Relaxed structures from a DFT study of Li on Ga's site in GaN (P63mc)

They can include metastable forms and reference structures, such as a clean host or a free molecule. Learned potentials proposed many of the starting structures, and made any amorphous part.

A periodic cell (Ga77LiN78, net moment 2 μB), relaxed in HSE06:
156
Lattice="11.1438 -2.7574 5.1846 -1.592 -8.2721 10.3692 6.3679 -5.5148 -10.3692" pbc="T T T"
N 7.96 -6.435 -8.415
Ga 6.369 -7.359 -7.77
N 9.556 -7.353 -5.823
N 12.738 -7.352 -5.824
N 6.379 -7.344 -5.82
N 4.784 -4.6 -5.824
Ga 6.346 -9.205 -5.199
Ga 4.779 -6.44 -5.19
Ga 7.963 -6.433 -5.188
Ga 11.144 -6.435 -5.185
N 6.374 -9.184 -3.232
N 9.552 -9.191 -3.231
N 12.737 -9.19 -3.232
N 15.921 -9.194 -3.228
N 4.778 -6.434 -3.231
N 7.965 -6.431 -3.231
N 11.146 -6.436 -3.232
N 3.187 -3.685 -3.23
N 6.372 -3.676 -3.231
Ga 7.961 -10.111 -2.598
Ga 11.145 -10.107 -2.595
Ga 14.327 -10.112 -2.587
Ga 4.775 -10.045 -2.592
Ga 9.555 -7.354 -2.595
Ga 12.738 -7.354 -2.592
Ga 15.922 -7.356 -2.591
Ga 6.373 -7.347 -2.599
Ga 4.78 -4.598 -2.595
Ga 7.964 -4.594 -2.6
N 6.373 -12.872 -0.634
N 4.775 -10.104 -0.634
N 7.959 -10.109 -0.64
N 11.14 -10.104 -0.64
N 14.316 -10.09 -0.636
N 6.368 -7.351 -0.641
N 9.553 -7.353 -0.639
N 12.737 -7.351 -0.639
N 3.184 -7.349 -0.639
N 4.78 -4.594 -0.639
N 7.958 -4.599 -0.641
N 11.153 -4.606 -0.639
N 3.186 -1.841 -0.64
Ga 4.777 -11.948 -0.004
Ga 7.965 -11.944 0.001
Ga 11.141 -11.936 -0.002
Ga 14.346 -11.943 -0.01
Ga 3.178 -9.184 0.005
Ga 6.373 -9.189 0.001
Ga 9.551 -9.19 -0.002
Ga 12.733 -9.186 -0.001
Ga 4.775 -6.433 0
Ga 7.96 -6.444 -0.001
Ga 11.151 -6.441 0
Ga 14.335 -6.443 -0.002
Ga 3.185 -3.68 0.002
Ga 6.368 -3.676 0
Ga 9.57 -3.734 0.017
Ga 1.592 -0.927 0.004
N 4.776 -11.949 1.948
N 9.549 -14.705 1.951
N 7.96 -11.947 1.954
N 11.143 -11.946 1.953
N 14.318 -11.936 1.956
N 3.183 -9.19 1.955
N 6.368 -9.192 1.954
N 9.55 -9.191 1.952
N 12.73 -9.187 1.954
N 1.592 -6.434 1.952
N 4.777 -6.433 1.952
N 7.96 -6.437 1.951
N 11.143 -6.435 1.954
N 3.185 -3.677 1.954
N 6.37 -3.675 1.953
N 9.553 -3.687 1.957
Ga 6.367 -12.869 2.589
Ga 9.553 -12.866 2.59
Ga 12.735 -12.854 2.599
Ga 4.774 -10.111 2.59
Ga 7.961 -10.109 2.593
Ga 11.142 -10.107 2.594
Ga 14.323 -10.098 2.591
Ga 6.366 -7.352 2.591
Ga 9.553 -7.354 2.594
Ga 12.736 -7.353 2.594
Ga 3.181 -7.35 2.598
Ga 1.589 -4.599 2.597
Ga 4.774 -4.596 2.593
Ga 7.952 -4.606 2.596
Ga 11.154 -4.602 2.599
Ga 3.181 -1.841 2.594
Ga 6.355 -1.839 2.596
N 6.372 -12.865 4.542
N 9.556 -12.869 4.542
N 12.737 -12.866 4.548
N 1.605 -10.133 4.548
N 4.779 -10.112 4.543
N 7.965 -10.108 4.548
N 11.145 -10.109 4.546
N 3.201 -7.352 4.548
N 9.555 -7.352 4.545
N 12.738 -7.352 4.546
N 6.374 -7.349 4.541
N 1.593 -4.597 4.549
N 4.779 -4.593 4.546
N 7.962 -4.595 4.545
N 11.145 -4.597 4.549
N 14.323 -15.629 4.551
Ga 12.73 -14.7 5.191
Ga 7.964 -11.952 5.172
Ga 4.779 -11.95 5.18
Ga 11.143 -11.945 5.189
Ga 3.183 -9.19 5.177
Ga 6.366 -9.187 5.171
Ga 9.559 -9.187 5.191
Ga 12.735 -9.19 5.19
Ga 1.572 -6.45 5.17
Ga 4.78 -6.432 5.182
Ga 7.964 -6.436 5.188
Ga 11.145 -6.438 5.192
Ga 3.178 -3.681 5.182
Ga 6.368 -3.677 5.186
Ga 9.553 -3.686 5.193
N 12.738 -14.708 7.139
N 7.964 -11.955 7.127
N 11.145 -11.954 7.134
N 3.186 -9.192 7.137
N 6.364 -9.185 7.127
N 9.558 -9.188 7.147
N 1.603 -6.433 7.137
N 4.781 -6.431 7.138
N 7.959 -6.432 7.134
N 11.146 -6.435 7.137
Ga 7.966 -10.107 7.712
Ga 9.559 -12.869 7.773
Ga 12.735 -12.867 7.783
Ga 1.6 -10.121 7.773
Ga 4.778 -10.108 7.767
Ga 11.151 -10.117 7.818
Ga 0.056 -7.387 7.777
Ga 3.194 -7.351 7.771
Ga 6.373 -7.346 7.773
Ga 9.551 -7.345 7.818
N 7.775 -10.215 9.658
N 11.195 -10.159 9.727
N 4.772 -10.109 9.727
N 3.185 -7.35 9.729
N 6.362 -7.337 9.73
N 9.536 -7.287 9.727
Li 9.664 -9.128 10.226
Ga 11.159 -11.938 10.359
Ga 3.174 -9.186 10.368
Ga 6.326 -9.144 10.386
N 11.15 -11.964 12.325
N 6.359 -9.184 12.326
N 9.551 -9.192 12.55
Ga 7.906 -10.141 12.973

A periodic cell (Ga77LiN78, charge +1, net moment 3 μB), relaxed in HSE06:
156
Lattice="11.1438 -2.7574 5.1846 -1.592 -8.2721 10.3692 6.3679 -5.5148 -10.3692" pbc="T T T"
N 7.957 -6.433 -8.416
Ga 6.367 -7.35 -7.786
N 9.551 -7.35 -5.825
N 12.732 -7.353 -5.825
N 6.368 -7.348 -5.827
N 4.779 -4.598 -5.826
Ga 6.429 -9.163 -5.157
Ga 9.571 -9.18 -5.183
Ga 4.773 -6.431 -5.183
Ga 7.97 -6.423 -5.182
Ga 11.143 -6.431 -5.186
N 6.377 -9.185 -3.224
N 9.551 -9.192 -3.231
N 12.732 -9.191 -3.233
N 15.917 -9.194 -3.231
N 4.776 -6.436 -3.232
N 7.962 -6.431 -3.232
N 11.142 -6.435 -3.232
N 3.185 -3.682 -3.234
N 6.369 -3.677 -3.23
Ga 7.969 -10.105 -2.574
Ga 11.144 -10.11 -2.591
Ga 14.322 -10.108 -2.601
Ga 4.772 -10.047 -2.582
Ga 9.552 -7.352 -2.591
Ga 12.732 -7.354 -2.594
Ga 15.919 -7.354 -2.596
Ga 6.373 -7.336 -2.585
Ga 4.779 -4.595 -2.592
Ga 7.963 -4.59 -2.587
N 6.368 -12.87 -0.637
N 4.774 -10.108 -0.637
N 7.958 -10.111 -0.631
N 11.14 -10.113 -0.638
N 14.323 -10.1 -0.643
N 3.185 -7.354 -0.641
N 6.367 -7.354 -0.637
N 9.548 -7.357 -0.638
N 12.732 -7.352 -0.639
N 4.777 -4.596 -0.64
N 7.959 -4.602 -0.636
N 11.137 -4.602 -0.639
N 3.182 -1.839 -0.639
Ga 4.771 -11.951 0
Ga 11.134 -11.95 0.002
Ga 7.963 -11.946 0.006
Ga 14.267 -11.923 0.015
Ga 6.372 -9.187 0.005
Ga 9.551 -9.191 0.004
Ga 12.722 -9.185 0
Ga 4.777 -6.432 -0.001
Ga 7.96 -6.433 0.001
Ga 11.134 -6.44 0
Ga 14.329 -6.449 -0.001
Ga 3.188 -3.678 -0.002
Ga 6.371 -3.675 -0.004
Ga 1.591 -0.928 0.002
N 4.773 -11.95 1.95
N 1.598 -6.43 1.944
N 9.546 -14.705 1.953
N 7.956 -11.949 1.954
N 11.14 -11.95 1.956
N 14.317 -11.943 1.954
N 3.182 -9.193 1.953
N 6.364 -9.195 1.954
N 9.549 -9.193 1.957
N 12.731 -9.191 1.953
N 4.774 -6.435 1.953
N 7.957 -6.439 1.955
N 11.141 -6.435 1.954
N 3.183 -3.676 1.953
N 6.365 -3.677 1.952
N 9.548 -3.685 1.954
Ga 6.365 -12.867 2.592
Ga 9.547 -12.87 2.591
Ga 12.725 -12.873 2.596
Ga 4.774 -10.113 2.592
Ga 7.957 -10.111 2.591
Ga 11.14 -10.112 2.592
Ga 14.322 -10.097 2.593
Ga 3.186 -7.354 2.583
Ga 6.365 -7.356 2.588
Ga 9.549 -7.355 2.591
Ga 12.734 -7.351 2.588
Ga 1.597 -4.593 2.583
Ga 4.777 -4.596 2.588
Ga 7.952 -4.602 2.587
Ga 11.134 -4.601 2.595
Ga 3.182 -1.837 2.59
Ga 6.356 -1.84 2.589
N 6.366 -12.865 4.544
N 9.547 -12.868 4.543
N 12.735 -12.87 4.546
N 1.6 -10.12 4.541
N 4.775 -10.112 4.545
N 7.958 -10.111 4.545
N 11.143 -10.111 4.549
N 3.186 -7.358 4.542
N 6.364 -7.358 4.542
N 9.55 -7.354 4.549
N 12.739 -7.351 4.541
N 1.604 -4.589 4.545
N 4.778 -4.597 4.544
N 7.957 -4.596 4.542
N 11.142 -4.595 4.546
N 14.321 -15.629 4.553
Ga 12.726 -14.707 5.187
Ga 11.139 -11.955 5.172
Ga 4.776 -11.949 5.187
Ga 7.959 -11.946 5.188
Ga 14.319 -11.946 5.186
Ga 3.188 -9.198 5.187
Ga 6.368 -9.194 5.188
Ga 9.547 -9.194 5.173
Ga 12.738 -9.188 5.171
Ga 1.645 -6.397 5.212
Ga 4.787 -6.43 5.185
Ga 7.952 -6.432 5.17
Ga 11.148 -6.434 5.171
Ga 6.368 -3.675 5.182
Ga 9.548 -3.685 5.185
N 12.734 -14.71 7.139
N 11.142 -11.959 7.128
N 7.962 -11.946 7.138
N 3.184 -9.192 7.138
N 6.37 -9.191 7.138
N 9.551 -9.192 7.145
N 1.601 -6.429 7.145
N 4.776 -6.433 7.137
N 7.95 -6.431 7.127
N 11.151 -6.431 7.129
Ga 11.148 -10.117 7.711
Ga 9.548 -7.347 7.708
Ga 9.546 -12.87 7.773
Ga 12.735 -12.873 7.769
Ga 1.602 -10.123 7.78
Ga 4.781 -10.112 7.781
Ga 7.954 -10.113 7.814
Ga 0.052 -7.389 7.786
Ga 3.199 -7.359 7.783
Ga 6.365 -7.357 7.774
N 11.316 -10.207 9.665
N 4.769 -10.108 9.732
N 7.938 -10.121 9.734
N 3.179 -7.354 9.731
N 6.357 -7.354 9.73
N 9.554 -7.152 9.663
Li 9.547 -9.195 10.314
Ga 11.136 -12.013 10.383
Ga 7.958 -11.926 10.363
Ga 3.183 -9.194 10.37
Ga 6.384 -9.203 10.364
N 11.145 -11.961 12.323
N 6.357 -9.191 12.324
N 9.552 -9.191 12.517
Ga 7.906 -10.141 12.97

A periodic cell (Ga77LiN78, charge -1, net moment 1 μB), relaxed in HSE06:
156
Lattice="11.1438 -2.7574 5.1846 -1.592 -8.2721 10.3692 6.3679 -5.5148 -10.3692" pbc="T T T"
N 7.963 -6.448 -8.417
Ga 6.366 -7.353 -7.782
N 6.365 -7.354 -5.826
N 9.545 -7.355 -5.826
N 12.713 -7.35 -5.822
N 4.767 -4.601 -5.819
Ga 6.367 -9.194 -5.181
Ga 4.774 -6.443 -5.182
Ga 7.956 -6.442 -5.184
Ga 11.138 -6.434 -5.189
N 6.373 -9.19 -3.237
N 9.553 -9.19 -3.232
N 12.735 -9.192 -3.233
N 15.914 -9.205 -3.233
N 4.776 -6.437 -3.23
N 7.958 -6.433 -3.232
N 11.136 -6.432 -3.232
N 3.185 -3.678 -3.231
N 6.367 -3.678 -3.239
Ga 7.957 -10.113 -2.59
Ga 11.143 -10.111 -2.594
Ga 14.324 -10.12 -2.598
Ga 6.368 -7.36 -2.585
Ga 9.548 -7.354 -2.592
Ga 12.726 -7.352 -2.599
Ga 15.864 -7.385 -2.597
Ga 4.776 -4.599 -2.593
Ga 7.959 -4.595 -2.594
Ga 4.778 -10.11 -2.549
N 6.439 -12.908 -0.648
N 7.969 -10.107 -0.638
N 11.149 -10.108 -0.64
N 14.327 -10.113 -0.642
N 4.777 -10.03 -0.647
N 9.556 -7.351 -0.639
N 12.735 -7.352 -0.641
N 3.171 -7.336 -0.636
N 6.385 -7.337 -0.636
N 4.782 -4.601 -0.64
N 7.966 -4.588 -0.642
N 11.145 -4.594 -0.642
N 3.194 -1.859 -0.636
Li 4.777 -11.949 -0.248
Ga 7.94 -11.963 -0.019
Ga 14.332 -11.953 0.004
Ga 11.152 -11.949 -0.001
Ga 3.207 -9.205 -0.019
Ga 6.348 -9.206 -0.019
Ga 9.549 -9.194 -0.003
Ga 12.737 -9.191 -0.001
Ga 4.778 -6.444 -0.008
Ga 7.964 -6.428 -0.001
Ga 11.144 -6.431 0
Ga 14.321 -6.43 0.002
Ga 3.187 -3.683 -0.004
Ga 6.37 -3.677 -0.001
Ga 1.593 -0.894 -0.019
N 14.327 -11.947 1.947
N 9.554 -3.678 1.947
N 9.552 -14.707 1.951
N 7.973 -11.947 1.952
N 11.15 -11.946 1.953
N 3.174 -9.181 1.952
N 6.377 -9.183 1.953
N 9.554 -9.19 1.953
N 12.737 -9.19 1.952
N 1.585 -6.431 1.953
N 4.776 -6.435 1.952
N 7.965 -6.429 1.953
N 11.145 -6.434 1.953
N 3.186 -3.685 1.953
N 6.37 -3.677 1.954
N 4.775 -11.95 2.204
Ga 6.422 -12.9 2.586
Ga 9.563 -12.868 2.586
Ga 12.744 -12.87 2.594
Ga 7.961 -10.111 2.585
Ga 11.146 -10.11 2.59
Ga 14.327 -10.117 2.599
Ga 4.775 -10.048 2.586
Ga 9.554 -7.351 2.591
Ga 12.735 -7.353 2.593
Ga 3.178 -7.346 2.586
Ga 6.375 -7.346 2.586
Ga 1.59 -4.594 2.591
Ga 4.78 -4.598 2.59
Ga 7.968 -4.589 2.598
Ga 11.144 -4.59 2.595
Ga 3.188 -1.847 2.586
Ga 6.373 -1.835 2.596
N 14.258 -15.664 4.537
N 6.373 -12.872 4.549
N 9.55 -12.866 4.544
N 12.731 -12.864 4.546
N 1.591 -10.109 4.544
N 4.773 -10.104 4.549
N 7.958 -10.11 4.544
N 11.14 -10.11 4.545
N 3.182 -7.351 4.543
N 6.365 -7.358 4.544
N 9.551 -7.356 4.545
N 12.732 -7.351 4.546
N 1.592 -4.595 4.543
N 4.775 -4.597 4.545
N 7.951 -4.615 4.548
N 11.143 -4.601 4.546
Ga 12.757 -14.719 5.165
Ga 4.774 -11.95 5.174
Ga 11.15 -11.952 5.18
Ga 7.965 -11.946 5.183
Ga 3.176 -9.186 5.187
Ga 6.37 -9.191 5.184
Ga 9.552 -9.192 5.181
Ga 12.732 -9.188 5.182
Ga 1.589 -6.433 5.188
Ga 4.775 -6.434 5.182
Ga 7.958 -6.438 5.181
Ga 11.142 -6.426 5.181
Ga 3.184 -3.679 5.183
Ga 6.373 -3.673 5.176
Ga 9.552 -3.649 5.166
N 12.721 -14.703 7.137
N 7.959 -11.947 7.136
N 11.141 -11.947 7.137
N 3.182 -9.191 7.139
N 6.366 -9.194 7.137
N 9.55 -9.193 7.135
N 1.596 -6.432 7.131
N 4.777 -6.435 7.136
N 7.958 -6.442 7.137
N 11.141 -6.435 7.137
Ga 9.551 -12.867 7.775
Ga 12.734 -12.867 7.771
Ga 1.586 -10.108 7.784
Ga 4.773 -10.111 7.776
Ga 7.96 -10.109 7.779
Ga 11.14 -10.11 7.778
Ga 0.001 -7.353 7.82
Ga 6.366 -7.355 7.777
Ga 9.552 -7.356 7.778
Ga 3.179 -7.349 7.783
N 4.78 -10.112 9.728
N 7.964 -10.107 9.728
N 11.142 -10.109 9.729
N 3.209 -7.351 9.732
N 6.376 -7.354 9.727
N 9.555 -7.355 9.728
Ga 7.963 -11.943 10.373
Ga 11.142 -11.945 10.373
Ga 3.181 -9.189 10.362
Ga 6.371 -9.192 10.372
Ga 9.553 -9.19 10.391
N 11.144 -11.953 12.316
N 6.366 -9.189 12.316
N 9.553 -9.191 12.331
Ga 7.961 -10.109 13.005

A periodic cell (Ga77LiN78, net moment 2 μB), relaxed in HSE06:
156
Lattice="11.1438 -2.7574 5.1846 -1.592 -8.2721 10.3692 6.3679 -5.5148 -10.3692" pbc="T T T"
N 7.96 -6.433 -8.417
Ga 6.371 -7.354 -7.784
N 9.556 -7.353 -5.823
N 12.735 -7.351 -5.824
N 6.376 -7.349 -5.826
N 4.782 -4.603 -5.825
Ga 6.435 -9.176 -5.167
Ga 4.779 -6.435 -5.185
Ga 7.973 -6.425 -5.184
Ga 11.146 -6.43 -5.183
N 6.38 -9.188 -3.228
N 9.556 -9.19 -3.231
N 12.738 -9.189 -3.232
N 15.921 -9.194 -3.232
N 4.779 -6.438 -3.232
N 7.965 -6.432 -3.233
N 11.146 -6.432 -3.231
N 3.188 -3.684 -3.233
N 6.371 -3.678 -3.231
Ga 7.973 -10.116 -2.587
Ga 11.148 -10.11 -2.594
Ga 14.327 -10.11 -2.6
Ga 4.777 -10.049 -2.582
Ga 9.557 -7.35 -2.591
Ga 15.921 -7.353 -2.594
Ga 6.377 -7.341 -2.589
Ga 12.736 -7.35 -2.593
Ga 4.781 -4.595 -2.593
Ga 7.967 -4.59 -2.587
N 6.372 -12.869 -0.636
N 4.776 -10.104 -0.634
N 7.962 -10.109 -0.636
N 11.143 -10.111 -0.639
N 14.325 -10.104 -0.641
N 3.185 -7.353 -0.64
N 6.369 -7.356 -0.639
N 9.555 -7.353 -0.638
N 12.736 -7.352 -0.639
N 4.777 -4.599 -0.64
N 7.956 -4.608 -0.637
N 11.146 -4.592 -0.637
N 3.178 -1.841 -0.642
Ga 4.775 -11.951 -0.005
Ga 11.134 -11.95 -0.001
Ga 7.964 -11.946 0.002
Ga 14.267 -11.932 0.017
Ga 6.375 -9.189 0.005
Ga 9.554 -9.187 0
Ga 12.726 -9.182 -0.001
Ga 4.778 -6.434 0
Ga 7.963 -6.434 -0.001
Ga 11.145 -6.422 -0.003
Ga 14.333 -6.436 -0.003
Ga 3.188 -3.678 -0.003
Ga 6.372 -3.674 -0.008
Ga 1.592 -0.926 -0.002
N 4.776 -11.95 1.948
N 1.598 -6.432 1.948
N 9.545 -14.703 1.953
N 7.96 -11.948 1.953
N 11.142 -11.948 1.954
N 14.318 -11.944 1.956
N 3.185 -9.191 1.955
N 6.368 -9.194 1.954
N 9.553 -9.192 1.953
N 12.734 -9.191 1.951
N 4.779 -6.435 1.951
N 7.961 -6.44 1.954
N 11.145 -6.434 1.953
N 3.188 -3.675 1.952
N 6.368 -3.676 1.951
N 9.549 -3.685 1.951
Ga 6.368 -12.866 2.59
Ga 9.55 -12.867 2.593
Ga 12.725 -12.872 2.599
Ga 4.775 -10.111 2.593
Ga 7.961 -10.11 2.594
Ga 11.142 -10.11 2.593
Ga 14.324 -10.098 2.595
Ga 3.186 -7.351 2.597
Ga 6.368 -7.355 2.59
Ga 9.555 -7.354 2.591
Ga 12.737 -7.351 2.588
Ga 1.6 -4.6 2.588
Ga 4.779 -4.597 2.588
Ga 7.957 -4.602 2.584
Ga 11.145 -4.593 2.584
Ga 3.184 -1.839 2.591
Ga 6.356 -1.839 2.589
N 14.322 -15.627 4.55
N 6.371 -12.866 4.543
N 9.553 -12.866 4.545
N 12.736 -12.866 4.549
N 1.603 -10.125 4.547
N 4.781 -10.114 4.544
N 7.964 -10.11 4.544
N 11.146 -10.11 4.545
N 3.213 -7.352 4.547
N 6.376 -7.356 4.541
N 9.557 -7.355 4.548
N 12.741 -7.354 4.541
N 1.613 -4.597 4.545
N 4.786 -4.595 4.543
N 7.962 -4.595 4.541
N 11.144 -4.594 4.541
Ga 12.73 -14.702 5.189
Ga 4.779 -11.949 5.185
Ga 7.963 -11.945 5.189
Ga 11.142 -11.945 5.191
Ga 14.32 -11.944 5.192
Ga 3.186 -9.191 5.178
Ga 6.371 -9.193 5.185
Ga 9.554 -9.198 5.19
Ga 12.735 -9.191 5.187
Ga 1.593 -6.453 5.173
Ga 4.788 -6.435 5.182
Ga 7.96 -6.434 5.171
Ga 11.152 -6.433 5.17
Ga 3.2 -3.678 5.183
Ga 6.372 -3.674 5.182
Ga 9.552 -3.683 5.183
N 12.738 -14.707 7.139
N 7.963 -11.947 7.135
N 11.145 -11.949 7.136
N 3.186 -9.193 7.135
N 6.366 -9.189 7.132
N 9.555 -9.197 7.146
N 1.609 -6.431 7.139
N 4.784 -6.431 7.138
N 7.956 -6.431 7.126
N 11.155 -6.431 7.126
Ga 9.555 -7.358 7.708
Ga 9.554 -12.861 7.781
Ga 12.733 -12.865 7.783
Ga 1.598 -10.118 7.77
Ga 4.779 -10.109 7.778
Ga 7.954 -10.11 7.817
Ga 11.155 -10.112 7.817
Ga 0.058 -7.384 7.774
Ga 3.197 -7.356 7.772
Ga 6.369 -7.358 7.772
N 4.752 -10.109 9.73
N 7.894 -10.126 9.726
N 11.215 -10.129 9.726
N 3.18 -7.353 9.729
N 6.354 -7.354 9.729
N 9.554 -7.133 9.656
Li 9.557 -9.323 10.225
Ga 7.96 -11.92 10.353
Ga 11.15 -11.923 10.352
Ga 3.176 -9.193 10.366
Ga 6.372 -9.209 10.358
N 11.15 -11.959 12.32
N 6.352 -9.188 12.324
N 9.552 -9.19 12.548
Ga 7.903 -10.141 12.961

A periodic cell (Ga77LiN78, charge -1, net moment 1 μB), relaxed in HSE06:
156
Lattice="11.1438 -2.7574 5.1846 -1.592 -8.2721 10.3692 6.3679 -5.5148 -10.3692" pbc="T T T"
N 7.958 -6.433 -8.416
Ga 6.368 -7.361 -7.769
N 9.556 -7.351 -5.823
N 12.735 -7.353 -5.825
N 6.385 -7.337 -5.82
N 4.782 -4.601 -5.824
Ga 6.348 -9.206 -5.203
Ga 4.778 -6.444 -5.192
Ga 7.964 -6.428 -5.185
Ga 11.144 -6.432 -5.184
N 6.377 -9.183 -3.231
N 9.554 -9.191 -3.231
N 12.737 -9.19 -3.232
N 15.92 -9.195 -3.229
N 4.776 -6.436 -3.232
N 7.965 -6.43 -3.23
N 11.145 -6.435 -3.231
N 3.186 -3.685 -3.231
N 6.37 -3.677 -3.23
Ga 7.961 -10.111 -2.599
Ga 11.146 -10.111 -2.594
Ga 14.327 -10.118 -2.585
Ga 4.775 -10.049 -2.598
Ga 9.554 -7.352 -2.593
Ga 12.735 -7.353 -2.591
Ga 15.919 -7.357 -2.592
Ga 6.374 -7.347 -2.597
Ga 4.78 -4.598 -2.593
Ga 7.968 -4.59 -2.586
N 6.373 -12.872 -0.635
N 4.773 -10.105 -0.635
N 7.958 -10.111 -0.64
N 11.14 -10.111 -0.639
N 14.314 -10.094 -0.635
N 3.182 -7.352 -0.641
N 6.365 -7.358 -0.64
N 9.551 -7.357 -0.639
N 12.732 -7.351 -0.638
N 4.775 -4.598 -0.639
N 7.951 -4.616 -0.635
N 11.143 -4.601 -0.638
N 3.177 -1.841 -0.641
Ga 4.773 -11.951 -0.01
Ga 11.15 -11.953 -0.004
Ga 14.351 -11.963 -0.018
Ga 7.965 -11.947 -0.001
Ga 6.37 -9.191 0
Ga 9.552 -9.192 -0.003
Ga 12.732 -9.189 -0.002
Ga 4.775 -6.435 -0.002
Ga 7.958 -6.438 -0.002
Ga 11.142 -6.426 -0.003
Ga 14.331 -6.441 -0.003
Ga 3.184 -3.679 -0.001
Ga 6.373 -3.674 -0.008
Ga 1.588 -0.927 0.001
N 4.775 -11.95 1.947
N 1.596 -6.432 1.947
N 9.544 -14.704 1.953
N 7.959 -11.947 1.952
N 11.141 -11.948 1.953
N 14.318 -11.939 1.953
N 3.182 -9.191 1.955
N 6.366 -9.195 1.953
N 9.55 -9.193 1.951
N 12.729 -9.189 1.954
N 4.777 -6.436 1.952
N 7.958 -6.443 1.953
N 11.141 -6.436 1.953
N 3.185 -3.676 1.953
N 6.367 -3.678 1.952
N 9.546 -3.69 1.953
Ga 6.367 -12.868 2.591
Ga 9.551 -12.867 2.591
Ga 12.734 -12.868 2.587
Ga 4.773 -10.112 2.592
Ga 7.96 -10.11 2.595
Ga 11.14 -10.111 2.594
Ga 14.322 -10.104 2.587
Ga 6.366 -7.356 2.593
Ga 9.552 -7.356 2.594
Ga 12.733 -7.352 2.591
Ga 3.179 -7.35 2.599
Ga 1.589 -4.599 2.595
Ga 4.775 -4.597 2.591
Ga 7.956 -4.605 2.587
Ga 11.142 -4.596 2.587
Ga 3.18 -1.84 2.593
Ga 6.358 -1.838 2.587
N 6.374 -12.861 4.543
N 9.553 -12.867 4.543
N 12.735 -12.867 4.544
N 1.602 -10.132 4.549
N 4.779 -10.113 4.544
N 7.964 -10.107 4.544
N 11.142 -10.109 4.545
N 3.209 -7.351 4.548
N 6.376 -7.354 4.543
N 9.555 -7.355 4.544
N 12.736 -7.353 4.543
N 1.601 -4.593 4.547
N 4.781 -4.594 4.545
N 7.959 -4.598 4.543
N 11.141 -4.597 4.544
N 14.319 -15.631 4.551
Ga 12.729 -14.703 5.187
Ga 4.778 -11.949 5.185
Ga 7.963 -11.943 5.189
Ga 11.142 -11.945 5.189
Ga 14.32 -11.944 5.188
Ga 3.181 -9.19 5.178
Ga 6.37 -9.192 5.188
Ga 9.553 -9.191 5.207
Ga 12.732 -9.191 5.189
Ga 1.572 -6.448 5.166
Ga 4.784 -6.435 5.184
Ga 7.964 -6.438 5.189
Ga 11.143 -6.437 5.189
Ga 3.181 -3.68 5.182
Ga 6.369 -3.677 5.184
Ga 9.549 -3.686 5.188
N 12.736 -14.708 7.139
N 7.962 -11.951 7.132
N 11.144 -11.953 7.132
N 3.184 -9.193 7.136
N 6.366 -9.189 7.132
N 9.553 -9.192 7.147
N 1.605 -6.433 7.138
N 4.782 -6.432 7.139
N 7.959 -6.433 7.133
N 11.149 -6.433 7.132
Ga 9.552 -12.862 7.78
Ga 12.73 -12.866 7.785
Ga 1.596 -10.119 7.771
Ga 4.781 -10.108 7.781
Ga 7.961 -10.109 7.821
Ga 11.145 -10.111 7.821
Ga 0.054 -7.386 7.771
Ga 3.195 -7.354 7.771
Ga 6.376 -7.356 7.78
Ga 9.554 -7.353 7.821
N 11.215 -10.151 9.722
N 4.753 -10.108 9.732
N 7.891 -10.149 9.722
N 3.182 -7.352 9.729
N 6.363 -7.35 9.732
N 9.554 -7.273 9.722
Li 9.553 -9.192 10.123
Ga 7.96 -11.922 10.351
Ga 11.145 -11.924 10.351
Ga 3.178 -9.192 10.365
Ga 6.389 -9.205 10.35
N 11.147 -11.964 12.322
N 6.353 -9.189 12.322
N 9.55 -9.193 12.573
Ga 7.904 -10.143 12.957
